Relaxed structures from a DFT study of the reaction Ge2H6(g) → GeH3* + GeH3* (dissociative adsorption; the two halves go to facing atoms of two dimer rows) at whichever two nearby dimer atoms give the lowest path (bare Si and bare Si) on clean Si(001)-2×1

They can include metastable forms and reference structures, such as a clean host or a free molecule. Learned potentials proposed many of the starting structures, and made any amorphous part.

A slab (Ge2H38Si112), relaxed in r2SCAN+rVV10 with the first 64 atoms held:
152
Lattice="15.3748 0 0 0 15.3748 0 0 0 27.5" pbc="T T F"
H 1.922 0.789 6
H 5.766 0.789 6
H 9.609 0.789 6
H 13.453 0.789 6
H 1.922 3.055 6
H 5.766 3.055 6
H 9.609 3.055 6
H 13.453 3.055 6
H 1.922 4.633 6
H 5.766 4.633 6
H 9.609 4.633 6
H 13.453 4.633 6
H 1.922 6.899 6
H 5.766 6.899 6
H 9.609 6.899 6
H 13.453 6.899 6
H 1.922 8.476 6
H 5.766 8.476 6
H 9.609 8.476 6
H 13.453 8.476 6
H 1.922 10.742 6
H 5.766 10.742 6
H 9.609 10.742 6
H 13.453 10.742 6
H 1.922 12.32 6
H 5.766 12.32 6
H 9.609 12.32 6
H 13.453 12.32 6
H 1.922 14.586 6
H 5.766 14.586 6
H 9.609 14.586 6
H 13.453 14.586 6
Si 1.922 1.922 6.968
Si 5.766 1.922 6.968
Si 9.609 1.922 6.968
Si 13.453 1.922 6.968
Si 1.922 5.766 6.968
Si 5.766 5.766 6.968
Si 9.609 5.766 6.968
Si 13.453 5.766 6.968
Si 1.922 9.609 6.968
Si 5.766 9.609 6.968
Si 9.609 9.609 6.968
Si 13.453 9.609 6.968
Si 1.922 13.453 6.968
Si 5.766 13.453 6.968
Si 9.609 13.453 6.968
Si 13.453 13.453 6.968
Si 0 1.922 8.327
Si 3.844 1.922 8.327
Si 7.687 1.922 8.327
Si 11.531 1.922 8.327
Si 0 5.766 8.327
Si 3.844 5.766 8.327
Si 7.687 5.766 8.327
Si 11.531 5.766 8.327
Si 0 9.609 8.327
Si 3.844 9.609 8.327
Si 7.687 9.609 8.327
Si 11.531 9.609 8.327
Si 0 13.453 8.327
Si 3.844 13.453 8.327
Si 7.687 13.453 8.327
Si 11.531 13.453 8.327
Si 3.86 0 9.686
Si 7.622 0 9.683
Si 11.547 0 9.685
Si 15.313 0 9.682
Si 3.905 3.844 9.685
Si 7.669 3.844 9.687
Si 11.597 3.843 9.681
Si 15.361 3.843 9.684
Si 3.858 7.687 9.685
Si 7.622 7.687 9.681
Si 11.55 7.688 9.683
Si 15.311 7.687 9.679
Si 3.904 11.53 9.685
Si 7.668 11.531 9.688
Si 11.595 11.531 9.682
Si 15.359 11.533 9.683
Si 1.893 0.001 10.943
Si 9.577 0 10.941
Si 1.95 3.847 10.947
Si 9.642 3.842 10.938
Si 1.888 7.687 10.939
Si 9.579 7.689 10.934
Si 1.948 11.531 10.944
Si 9.64 11.531 10.941
Si 5.736 0 11.145
Si 13.426 -0.001 11.14
Si 5.792 3.844 11.146
Si 13.485 3.843 11.137
Si 5.737 7.687 11.141
Si 13.426 7.688 11.138
Si 5.791 11.53 11.147
Si 13.483 11.53 11.138
Si 1.92 1.922 12.27
Si 9.61 1.923 12.269
Si 1.921 5.768 12.268
Si 9.617 5.769 12.258
Si 1.918 9.61 12.262
Si 9.61 9.606 12.267
Si 1.923 13.454 12.27
Si 9.611 13.453 12.269
Si 13.457 1.922 12.546
Si 13.467 5.765 12.542
Si 13.465 9.609 12.545
Si 13.458 13.451 12.547
Si 5.764 1.921 12.556
Si 5.762 5.767 12.553
Si 5.757 9.605 12.555
Si 5.763 13.453 12.555
Si 0.104 1.817 13.804
Si 7.795 1.814 13.807
Si 3.734 2.029 13.81
Si 11.431 2.029 13.799
Si 3.72 5.679 13.787
Si 11.438 5.656 13.789
Si 0.109 5.89 13.808
Si 7.802 5.87 13.788
Si 0.111 9.485 13.807
Si 7.792 9.501 13.801
Si 3.712 9.696 13.78
Si 11.435 9.719 13.794
Si 3.735 13.345 13.812
Si 11.431 13.344 13.8
Si 0.109 13.555 13.803
Si 7.795 13.559 13.806
Si 2.843 -0.001 14.543
Si 10.553 -0.001 14.538
Si 8.687 3.843 14.532
Si 0.98 3.855 14.524
Si 10.568 7.686 14.526
Si 0.988 11.518 14.527
Si 8.681 11.53 14.535
Si 2.917 7.688 14.712
Si 3.201 3.86 15.24
Si 8.343 7.681 15.244
Si 3.211 11.512 15.243
Si 0.618 -0.001 15.261
Si 10.913 3.847 15.255
Si 0.586 7.687 15.317
Si 10.907 11.528 15.256
Si 8.329 15.373 15.261
H 6.221 5.132 16.355
H 3.523 7.588 16.351
H 5.596 8.943 16.386
Ge 4.835 7.938 17.235
Ge 5.894 5.82 17.671
H 4.19 8.618 18.439
H 4.924 4.982 18.489
H 7.163 6.103 18.463

A slab (Ge2H38Si112), relaxed in r2SCAN+rVV10 with the first 64 atoms held:
152
Lattice="15.3748 0 0 0 15.3748 0 0 0 27.5" pbc="T T F"
H 1.922 0.789 6
H 5.766 0.789 6
H 9.609 0.789 6
H 13.453 0.789 6
H 1.922 3.055 6
H 5.766 3.055 6
H 9.609 3.055 6
H 13.453 3.055 6
H 1.922 4.633 6
H 5.766 4.633 6
H 9.609 4.633 6
H 13.453 4.633 6
H 1.922 6.899 6
H 5.766 6.899 6
H 9.609 6.899 6
H 13.453 6.899 6
H 1.922 8.476 6
H 5.766 8.476 6
H 9.609 8.476 6
H 13.453 8.476 6
H 1.922 10.742 6
H 5.766 10.742 6
H 9.609 10.742 6
H 13.453 10.742 6
H 1.922 12.32 6
H 5.766 12.32 6
H 9.609 12.32 6
H 13.453 12.32 6
H 1.922 14.586 6
H 5.766 14.586 6
H 9.609 14.586 6
H 13.453 14.586 6
Si 1.922 1.922 6.968
Si 5.766 1.922 6.968
Si 9.609 1.922 6.968
Si 13.453 1.922 6.968
Si 1.922 5.766 6.968
Si 5.766 5.766 6.968
Si 9.609 5.766 6.968
Si 13.453 5.766 6.968
Si 1.922 9.609 6.968
Si 5.766 9.609 6.968
Si 9.609 9.609 6.968
Si 13.453 9.609 6.968
Si 1.922 13.453 6.968
Si 5.766 13.453 6.968
Si 9.609 13.453 6.968
Si 13.453 13.453 6.968
Si 0 1.922 8.327
Si 3.844 1.922 8.327
Si 7.687 1.922 8.327
Si 11.531 1.922 8.327
Si 0 5.766 8.327
Si 3.844 5.766 8.327
Si 7.687 5.766 8.327
Si 11.531 5.766 8.327
Si 0 9.609 8.327
Si 3.844 9.609 8.327
Si 7.687 9.609 8.327
Si 11.531 9.609 8.327
Si 0 13.453 8.327
Si 3.844 13.453 8.327
Si 7.687 13.453 8.327
Si 11.531 13.453 8.327
Si 3.86 0 9.686
Si 7.625 0 9.684
Si 11.546 0.001 9.685
Si 15.309 0 9.682
Si 3.907 3.843 9.682
Si 7.669 3.844 9.685
Si 11.593 3.844 9.682
Si 15.357 3.844 9.685
Si 3.861 7.687 9.686
Si 7.627 7.688 9.684
Si 11.549 7.686 9.683
Si 15.31 7.688 9.682
Si 3.909 11.531 9.68
Si 7.674 11.531 9.686
Si 11.597 11.531 9.68
Si 15.358 11.531 9.685
Si 1.889 0 10.94
Si 1.952 3.844 10.94
Si 9.637 3.843 10.942
Si 1.891 7.688 10.94
Si 9.584 7.687 10.942
Si 1.955 11.531 10.938
Si 9.645 11.53 10.94
Si 9.58 15.372 10.945
Si 5.737 0.001 11.143
Si 5.792 3.843 11.142
Si 13.479 3.844 11.141
Si 5.738 7.688 11.143
Si 13.423 7.69 11.141
Si 5.793 11.532 11.139
Si 13.481 11.532 11.141
Si 13.422 15.373 11.141
Si 1.919 1.922 12.268
Si 9.606 1.922 12.269
Si 1.919 5.766 12.267
Si 9.607 5.765 12.268
Si 1.923 9.611 12.268
Si 9.617 9.606 12.263
Si 1.92 13.452 12.267
Si 9.612 13.451 12.266
Si 13.448 1.921 12.549
Si 13.449 5.767 12.546
Si 5.766 13.452 12.548
Si 13.443 13.452 12.549
Si 5.763 1.923 12.554
Si 5.762 5.764 12.55
Si 5.769 9.612 12.55
Si 13.445 9.611 12.55
Si 0.101 1.811 13.801
Si 7.791 1.814 13.807
Si 3.733 2.032 13.805
Si 11.421 2.025 13.803
Si 3.733 5.66 13.804
Si 11.423 5.663 13.802
Si 0.101 5.875 13.8
Si 7.789 5.867 13.801
Si 0.102 9.504 13.798
Si 7.815 9.52 13.77
Si 3.74 9.72 13.804
Si 11.422 9.733 13.813
Si 3.737 13.349 13.801
Si 11.42 13.334 13.81
Si 7.806 13.548 13.776
Si 0.1 13.56 13.799
Si 2.846 0.002 14.534
Si 0.976 3.843 14.536
Si 8.685 3.841 14.538
Si 2.849 7.691 14.534
Si 10.544 7.699 14.525
Si 0.982 11.532 14.537
Si 10.537 15.365 14.527
Si 8.597 11.534 14.7
Si 8.315 7.698 15.229
Si 8.313 15.358 15.241
Si 3.199 3.846 15.261
Si 10.908 3.845 15.258
Si 0.624 7.691 15.259
Si 3.21 11.535 15.261
Si 10.922 11.535 15.307
Si 0.622 15.372 15.262
H 7.853 11.696 16.267
H 6.029 10.059 16.593
Ge 7.05 10.849 17.395
H 9.962 9.489 17.751
H 6.381 12.01 18.125
Ge 8.73 9.637 18.623
H 8.153 8.285 19.006
H 9.052 10.458 19.864

A slab (Ge2H38Si112), relaxed in r2SCAN+rVV10 with the first 64 atoms held:
152
Lattice="15.3748 0 0 0 15.3748 0 0 0 27.5" pbc="T T F"
H 1.922 0.789 6
H 5.766 0.789 6
H 9.609 0.789 6
H 13.453 0.789 6
H 1.922 3.055 6
H 5.766 3.055 6
H 9.609 3.055 6
H 13.453 3.055 6
H 1.922 4.633 6
H 5.766 4.633 6
H 9.609 4.633 6
H 13.453 4.633 6
H 1.922 6.899 6
H 5.766 6.899 6
H 9.609 6.899 6
H 13.453 6.899 6
H 1.922 8.476 6
H 5.766 8.476 6
H 9.609 8.476 6
H 13.453 8.476 6
H 1.922 10.742 6
H 5.766 10.742 6
H 9.609 10.742 6
H 13.453 10.742 6
H 1.922 12.32 6
H 5.766 12.32 6
H 9.609 12.32 6
H 13.453 12.32 6
H 1.922 14.586 6
H 5.766 14.586 6
H 9.609 14.586 6
H 13.453 14.586 6
Si 1.922 1.922 6.968
Si 5.766 1.922 6.968
Si 9.609 1.922 6.968
Si 13.453 1.922 6.968
Si 1.922 5.766 6.968
Si 5.766 5.766 6.968
Si 9.609 5.766 6.968
Si 13.453 5.766 6.968
Si 1.922 9.609 6.968
Si 5.766 9.609 6.968
Si 9.609 9.609 6.968
Si 13.453 9.609 6.968
Si 1.922 13.453 6.968
Si 5.766 13.453 6.968
Si 9.609 13.453 6.968
Si 13.453 13.453 6.968
Si 0 1.922 8.327
Si 3.844 1.922 8.327
Si 7.687 1.922 8.327
Si 11.531 1.922 8.327
Si 0 5.766 8.327
Si 3.844 5.766 8.327
Si 7.687 5.766 8.327
Si 11.531 5.766 8.327
Si 0 9.609 8.327
Si 3.844 9.609 8.327
Si 7.687 9.609 8.327
Si 11.531 9.609 8.327
Si 0 13.453 8.327
Si 3.844 13.453 8.327
Si 7.687 13.453 8.327
Si 11.531 13.453 8.327
Si 3.86 0 9.684
Si 7.623 0 9.681
Si 11.55 0 9.686
Si 15.313 0 9.684
Si 3.904 3.844 9.683
Si 7.67 3.844 9.685
Si 11.596 3.844 9.683
Si 15.356 3.842 9.684
Si 3.858 7.687 9.684
Si 7.623 7.688 9.68
Si 11.548 7.687 9.685
Si 15.309 7.688 9.68
Si 3.904 11.53 9.684
Si 7.672 11.531 9.685
Si 11.598 11.531 9.683
Si 15.359 11.532 9.686
Si 1.894 -0.001 10.944
Si 9.578 0 10.938
Si 1.947 3.843 10.942
Si 9.641 3.845 10.94
Si 1.887 7.688 10.937
Si 9.577 7.687 10.938
Si 1.95 11.529 10.946
Si 9.643 11.531 10.94
Si 5.736 0 11.139
Si 13.427 -0.001 11.145
Si 5.793 3.847 11.14
Si 13.482 3.843 11.144
Si 5.738 7.688 11.137
Si 13.425 7.688 11.142
Si 5.794 11.53 11.139
Si 13.484 11.53 11.145
Si 1.924 1.922 12.27
Si 9.609 1.922 12.265
Si 1.916 5.764 12.258
Si 9.609 5.768 12.269
Si 1.921 9.607 12.266
Si 9.612 9.608 12.267
Si 1.925 13.453 12.271
Si 9.61 13.453 12.267
Si 5.765 1.924 12.545
Si 5.762 5.769 12.547
Si 13.461 5.766 12.55
Si 5.765 9.608 12.547
Si 5.766 13.452 12.546
Si 13.456 1.92 12.555
Si 13.465 9.607 12.553
Si 13.458 13.453 12.555
Si 0.112 1.815 13.808
Si 7.791 1.815 13.798
Si 3.743 2.033 13.803
Si 11.423 2.027 13.802
Si 3.717 5.68 13.768
Si 11.43 5.66 13.8
Si 0.113 5.888 13.806
Si 7.79 5.876 13.802
Si 0.116 9.482 13.814
Si 7.793 9.502 13.8
Si 3.726 9.704 13.778
Si 11.432 9.718 13.8
Si 3.744 13.342 13.805
Si 11.425 13.35 13.804
Si 0.114 13.553 13.809
Si 7.791 13.561 13.799
Si 2.87 0 14.54
Si 10.527 0.001 14.535
Si 8.674 3.845 14.531
Si 0.988 3.854 14.522
Si 10.549 7.69 14.536
Si 0.997 11.515 14.528
Si 8.677 11.532 14.532
Si 2.932 7.691 14.694
Si 3.213 3.865 15.231
Si 3.221 11.515 15.242
Si 8.302 0.001 15.262
Si 10.897 3.845 15.256
Si 0.609 7.681 15.315
Si 8.323 7.69 15.261
Si 10.9 11.532 15.257
Si 0.648 15.372 15.256
H 3.615 7.786 16.293
H 5.553 6.279 16.615
Ge 4.62 7.183 17.406
H 5.333 8.458 17.839
H 2.989 4.695 18.669
Ge 3.156 6.162 19.019
H 1.827 6.894 18.958
H 3.79 6.332 20.393

A slab (Ge2H40Si112), relaxed in r2SCAN+rVV10 with the first 64 atoms held:
154
Lattice="15.3748 0 0 0 15.3748 0 0 0 27.5" pbc="T T F"
H 1.922 0.789 6
H 5.766 0.789 6
H 9.609 0.789 6
H 13.453 0.789 6
H 1.922 3.055 6
H 5.766 3.055 6
H 9.609 3.055 6
H 13.453 3.055 6
H 1.922 4.633 6
H 5.766 4.633 6
H 9.609 4.633 6
H 13.453 4.633 6
H 1.922 6.899 6
H 5.766 6.899 6
H 9.609 6.899 6
H 13.453 6.899 6
H 1.922 8.476 6
H 5.766 8.476 6
H 9.609 8.476 6
H 13.453 8.476 6
H 1.922 10.742 6
H 5.766 10.742 6
H 9.609 10.742 6
H 13.453 10.742 6
H 1.922 12.32 6
H 5.766 12.32 6
H 9.609 12.32 6
H 13.453 12.32 6
H 1.922 14.586 6
H 5.766 14.586 6
H 9.609 14.586 6
H 13.453 14.586 6
Si 1.922 1.922 6.968
Si 5.766 1.922 6.968
Si 9.609 1.922 6.968
Si 13.453 1.922 6.968
Si 1.922 5.766 6.968
Si 5.766 5.766 6.968
Si 9.609 5.766 6.968
Si 13.453 5.766 6.968
Si 1.922 9.609 6.968
Si 5.766 9.609 6.968
Si 9.609 9.609 6.968
Si 13.453 9.609 6.968
Si 1.922 13.453 6.968
Si 5.766 13.453 6.968
Si 9.609 13.453 6.968
Si 13.453 13.453 6.968
Si 0 1.922 8.327
Si 3.844 1.922 8.327
Si 7.687 1.922 8.327
Si 11.531 1.922 8.327
Si 0 5.766 8.327
Si 3.844 5.766 8.327
Si 7.687 5.766 8.327
Si 11.531 5.766 8.327
Si 0 9.609 8.327
Si 3.844 9.609 8.327
Si 7.687 9.609 8.327
Si 11.531 9.609 8.327
Si 0 13.453 8.327
Si 3.844 13.453 8.327
Si 7.687 13.453 8.327
Si 11.531 13.453 8.327
Si 3.86 0 9.69
Si 7.624 0 9.683
Si 11.546 0 9.688
Si 15.312 0.001 9.681
Si 3.9 3.843 9.687
Si 7.667 3.842 9.688
Si 11.587 3.841 9.681
Si 15.363 3.843 9.686
Si 3.873 7.688 9.679
Si 7.629 7.687 9.679
Si 11.557 7.688 9.678
Si 15.32 7.687 9.677
Si 3.898 11.532 9.687
Si 7.665 11.532 9.688
Si 11.579 11.531 9.685
Si 15.355 11.534 9.682
Si 1.888 0.002 10.945
Si 9.635 3.841 10.948
Si 1.905 7.686 10.927
Si 9.588 7.688 10.927
Si 1.941 11.534 10.95
Si 9.576 15.373 10.944
Si 1.95 3.852 10.959
Si 9.625 11.523 10.958
Si 5.741 0 11.149
Si 13.428 0.001 11.142
Si 5.788 3.84 11.145
Si 13.479 3.835 11.128
Si 5.749 7.687 11.141
Si 13.437 7.687 11.131
Si 5.788 11.533 11.145
Si 13.474 11.54 11.127
Si 9.653 5.771 12.246
Si 1.948 9.603 12.248
Si 1.925 1.922 12.279
Si 9.614 1.918 12.277
Si 1.968 5.782 12.269
Si 9.631 9.593 12.268
Si 1.92 13.458 12.278
Si 9.61 13.453 12.275
Si 5.751 5.763 12.55
Si 13.441 5.754 12.523
Si 13.435 9.621 12.523
Si 13.459 13.454 12.548
Si 5.773 1.92 12.562
Si 13.461 1.922 12.55
Si 5.748 9.61 12.551
Si 5.772 13.454 12.561
Si 0.106 5.798 13.742
Si 7.813 5.801 13.74
Si 0.1 9.578 13.739
Si 0.108 1.806 13.818
Si 7.802 1.802 13.824
Si 3.743 2.022 13.815
Si 11.437 2.024 13.806
Si 3.729 5.72 13.824
Si 11.422 5.705 13.782
Si 7.791 9.558 13.784
Si 3.709 9.667 13.787
Si 11.417 9.668 13.783
Si 3.74 13.358 13.811
Si 11.434 13.355 13.801
Si 0.103 13.571 13.819
Si 7.802 13.564 13.822
Si 1.038 3.814 14.537
Si 8.735 3.811 14.535
Si 1.033 11.563 14.534
Si 8.729 11.554 14.546
Si 2.842 0.002 14.553
Si 10.556 0.003 14.551
Si 10.902 7.687 14.947
Si 0.775 7.688 14.977
Si 3.172 7.706 14.993
Si 8.502 7.666 15.014
Si 3.248 3.859 15.242
Si 10.948 3.865 15.227
Si 3.245 11.515 15.227
Si 10.947 11.513 15.221
Si 0.615 0.001 15.283
Si 8.332 15.371 15.279
H 0.204 7.688 16.355
H 11.405 7.685 16.354
Ge 7.839 7.365 17.278
Ge 3.739 7.969 17.292
H 6.552 6.549 17.353
H 5.01 8.8 17.438
H 3.93 6.629 17.995
H 8.948 6.565 17.956
H 2.603 8.724 17.978
H 7.652 8.684 18.018

A slab (Ge2H38Si112), relaxed in r2SCAN+rVV10 with the first 64 atoms held:
152
Lattice="15.3748 0 0 0 15.3748 0 0 0 27.5" pbc="T T F"
H 1.922 0.789 6
H 5.766 0.789 6
H 9.609 0.789 6
H 13.453 0.789 6
H 1.922 3.055 6
H 5.766 3.055 6
H 9.609 3.055 6
H 13.453 3.055 6
H 1.922 4.633 6
H 5.766 4.633 6
H 9.609 4.633 6
H 13.453 4.633 6
H 1.922 6.899 6
H 5.766 6.899 6
H 9.609 6.899 6
H 13.453 6.899 6
H 1.922 8.476 6
H 5.766 8.476 6
H 9.609 8.476 6
H 13.453 8.476 6
H 1.922 10.742 6
H 5.766 10.742 6
H 9.609 10.742 6
H 13.453 10.742 6
H 1.922 12.32 6
H 5.766 12.32 6
H 9.609 12.32 6
H 13.453 12.32 6
H 1.922 14.586 6
H 5.766 14.586 6
H 9.609 14.586 6
H 13.453 14.586 6
Si 1.922 1.922 6.968
Si 5.766 1.922 6.968
Si 9.609 1.922 6.968
Si 13.453 1.922 6.968
Si 1.922 5.766 6.968
Si 5.766 5.766 6.968
Si 9.609 5.766 6.968
Si 13.453 5.766 6.968
Si 1.922 9.609 6.968
Si 5.766 9.609 6.968
Si 9.609 9.609 6.968
Si 13.453 9.609 6.968
Si 1.922 13.453 6.968
Si 5.766 13.453 6.968
Si 9.609 13.453 6.968
Si 13.453 13.453 6.968
Si 0 1.922 8.327
Si 3.844 1.922 8.327
Si 7.687 1.922 8.327
Si 11.531 1.922 8.327
Si 0 5.766 8.327
Si 3.844 5.766 8.327
Si 7.687 5.766 8.327
Si 11.531 5.766 8.327
Si 0 9.609 8.327
Si 3.844 9.609 8.327
Si 7.687 9.609 8.327
Si 11.531 9.609 8.327
Si 0 13.453 8.327
Si 3.844 13.453 8.327
Si 7.687 13.453 8.327
Si 11.531 13.453 8.327
Si 3.862 0 9.687
Si 7.624 0 9.681
Si 11.546 0 9.687
Si 15.313 0 9.681
Si 3.9 3.843 9.684
Si 7.668 3.842 9.686
Si 11.584 3.84 9.682
Si 15.363 3.843 9.686
Si 3.87 7.688 9.683
Si 7.634 7.687 9.683
Si 11.555 7.688 9.679
Si 15.322 7.687 9.679
Si 3.898 11.532 9.685
Si 7.666 11.532 9.686
Si 11.576 11.532 9.686
Si 15.356 11.534 9.682
Si 1.891 0.003 10.94
Si 1.902 7.687 10.937
Si 9.593 7.687 10.939
Si 1.942 11.535 10.948
Si 9.575 15.373 10.943
Si 9.632 3.839 10.952
Si 1.951 3.852 10.958
Si 9.623 11.525 10.962
Si 5.741 0 11.145
Si 13.428 0.001 11.141
Si 5.788 3.839 11.138
Si 13.478 3.831 11.126
Si 5.749 7.687 11.141
Si 13.436 7.687 11.13
Si 5.789 11.535 11.139
Si 13.474 11.544 11.126
Si 1.928 1.92 12.274
Si 9.61 1.915 12.276
Si 1.971 5.78 12.278
Si 9.65 5.769 12.258
Si 1.954 9.606 12.257
Si 9.629 9.594 12.279
Si 1.924 13.46 12.272
Si 9.606 13.455 12.276
Si 5.751 5.758 12.543
Si 13.438 5.752 12.518
Si 5.75 9.615 12.543
Si 13.434 9.623 12.517
Si 13.459 13.456 12.55
Si 5.772 1.921 12.556
Si 13.46 1.92 12.552
Si 5.772 13.454 12.555
Si 0.092 5.786 13.747
Si 7.804 5.796 13.741
Si 0.089 9.585 13.744
Si 0.113 1.803 13.812
Si 7.797 1.799 13.82
Si 3.745 2.024 13.81
Si 11.433 2.021 13.804
Si 3.739 5.714 13.825
Si 11.431 5.686 13.785
Si 7.784 9.564 13.783
Si 3.721 9.674 13.788
Si 11.428 9.689 13.786
Si 3.743 13.355 13.805
Si 11.43 13.36 13.801
Si 0.11 13.571 13.811
Si 7.796 13.57 13.82
Si 2.853 0.002 14.547
Si 10.542 0.003 14.544
Si 1.039 3.81 14.539
Si 8.725 3.807 14.528
Si 1.036 11.562 14.533
Si 8.718 11.561 14.539
Si 0.808 7.686 14.906
Si 10.876 7.688 14.861
Si 3.198 7.706 14.989
Si 8.499 7.667 15.005
Si 3.252 3.856 15.243
Si 10.937 3.853 15.232
Si 3.25 11.517 15.23
Si 10.933 11.527 15.225
Si 0.628 -0.001 15.276
Si 8.32 15.373 15.286
Ge 7.858 7.375 17.275
Ge 3.733 7.959 17.296
H 6.563 6.573 17.363
H 5 8.792 17.465
H 8.965 6.565 17.947
H 3.919 6.614 17.989
H 2.584 8.703 17.973
H 7.691 8.698 18.014

A slab (Ge2H38Si112), relaxed in r2SCAN+rVV10 with the first 64 atoms held:
152
Lattice="15.3748 0 0 0 15.3748 0 0 0 27.5" pbc="T T F"
H 1.922 0.789 6
H 5.766 0.789 6
H 9.609 0.789 6
H 13.453 0.789 6
H 1.922 3.055 6
H 5.766 3.055 6
H 9.609 3.055 6
H 13.453 3.055 6
H 1.922 4.633 6
H 5.766 4.633 6
H 9.609 4.633 6
H 13.453 4.633 6
H 1.922 6.899 6
H 5.766 6.899 6
H 9.609 6.899 6
H 13.453 6.899 6
H 1.922 8.476 6
H 5.766 8.476 6
H 9.609 8.476 6
H 13.453 8.476 6
H 1.922 10.742 6
H 5.766 10.742 6
H 9.609 10.742 6
H 13.453 10.742 6
H 1.922 12.32 6
H 5.766 12.32 6
H 9.609 12.32 6
H 13.453 12.32 6
H 1.922 14.586 6
H 5.766 14.586 6
H 9.609 14.586 6
H 13.453 14.586 6
Si 1.922 1.922 6.968
Si 5.766 1.922 6.968
Si 9.609 1.922 6.968
Si 13.453 1.922 6.968
Si 1.922 5.766 6.968
Si 5.766 5.766 6.968
Si 9.609 5.766 6.968
Si 13.453 5.766 6.968
Si 1.922 9.609 6.968
Si 5.766 9.609 6.968
Si 9.609 9.609 6.968
Si 13.453 9.609 6.968
Si 1.922 13.453 6.968
Si 5.766 13.453 6.968
Si 9.609 13.453 6.968
Si 13.453 13.453 6.968
Si 0 1.922 8.327
Si 3.844 1.922 8.327
Si 7.687 1.922 8.327
Si 11.531 1.922 8.327
Si 0 5.766 8.327
Si 3.844 5.766 8.327
Si 7.687 5.766 8.327
Si 11.531 5.766 8.327
Si 0 9.609 8.327
Si 3.844 9.609 8.327
Si 7.687 9.609 8.327
Si 11.531 9.609 8.327
Si 0 13.453 8.327
Si 3.844 13.453 8.327
Si 7.687 13.453 8.327
Si 11.531 13.453 8.327
Si 3.879 0 9.693
Si 7.652 0 9.694
Si 11.574 0 9.675
Si 15.328 0 9.677
Si 3.891 3.843 9.675
Si 7.65 3.844 9.679
Si 11.567 3.842 9.693
Si 15.342 3.842 9.692
Si 3.877 7.687 9.692
Si 7.639 7.687 9.686
Si 11.57 7.687 9.67
Si 15.33 7.687 9.674
Si 3.891 11.531 9.675
Si 7.65 11.531 9.679
Si 11.567 11.533 9.693
Si 15.342 11.532 9.692
Si 1.904 0 10.941
Si 9.628 0 10.944
Si 1.941 3.844 10.942
Si 1.903 7.687 10.94
Si 9.614 7.688 10.924
Si 1.941 11.531 10.942
Si 9.6 3.846 10.952
Si 9.6 11.531 10.952
Si 13.449 0 11.131
Si 5.768 3.845 11.128
Si 13.447 7.687 11.12
Si 5.768 11.529 11.128
Si 5.764 0 11.156
Si 13.455 3.838 11.152
Si 5.758 7.687 11.158
Si 13.455 11.537 11.152
Si 1.92 1.922 12.268
Si 9.608 1.92 12.275
Si 1.921 5.767 12.269
Si 9.576 5.778 12.253
Si 1.921 9.608 12.269
Si 9.577 9.599 12.251
Si 1.92 13.453 12.268
Si 9.609 13.456 12.278
Si 5.762 1.934 12.55
Si 13.462 5.776 12.537
Si 13.463 9.599 12.536
Si 5.763 13.44 12.549
Si 13.448 1.909 12.557
Si 5.77 5.752 12.552
Si 5.77 9.623 12.552
Si 13.448 13.466 12.557
Si 0.105 1.807 13.804
Si 11.421 1.797 13.818
Si 3.735 2.035 13.804
Si 7.788 2.024 13.805
Si 3.74 5.655 13.8
Si 7.807 5.711 13.786
Si 11.416 5.814 13.754
Si 0.106 5.877 13.804
Si 0.106 9.496 13.805
Si 11.415 9.562 13.751
Si 3.74 9.721 13.8
Si 7.808 9.663 13.784
Si 3.736 13.341 13.803
Si 7.787 13.347 13.807
Si 0.105 13.566 13.803
Si 11.422 13.576 13.819
Si 2.863 0.001 14.536
Si 0.979 3.842 14.535
Si 10.504 3.813 14.533
Si 2.866 7.688 14.535
Si 0.98 11.531 14.535
Si 10.503 11.56 14.533
Si 8.665 15.373 14.548
Si 8.323 7.688 14.972
Si 10.727 7.688 15.016
Si 8.294 3.864 15.219
Si 8.292 11.507 15.222
Si 0.64 -0.001 15.264
Si 10.89 0 15.283
Si 3.202 3.847 15.261
Si 0.64 7.686 15.265
Si 3.203 11.529 15.261
H 5.873 7.866 17.018
H 13.183 7.639 17.107
Ge 7.389 7.708 17.157
Ge 11.659 7.705 17.198
H 7.675 6.404 17.894
H 11.258 8.988 17.919
H 11.152 6.505 17.993
H 7.923 8.875 17.98
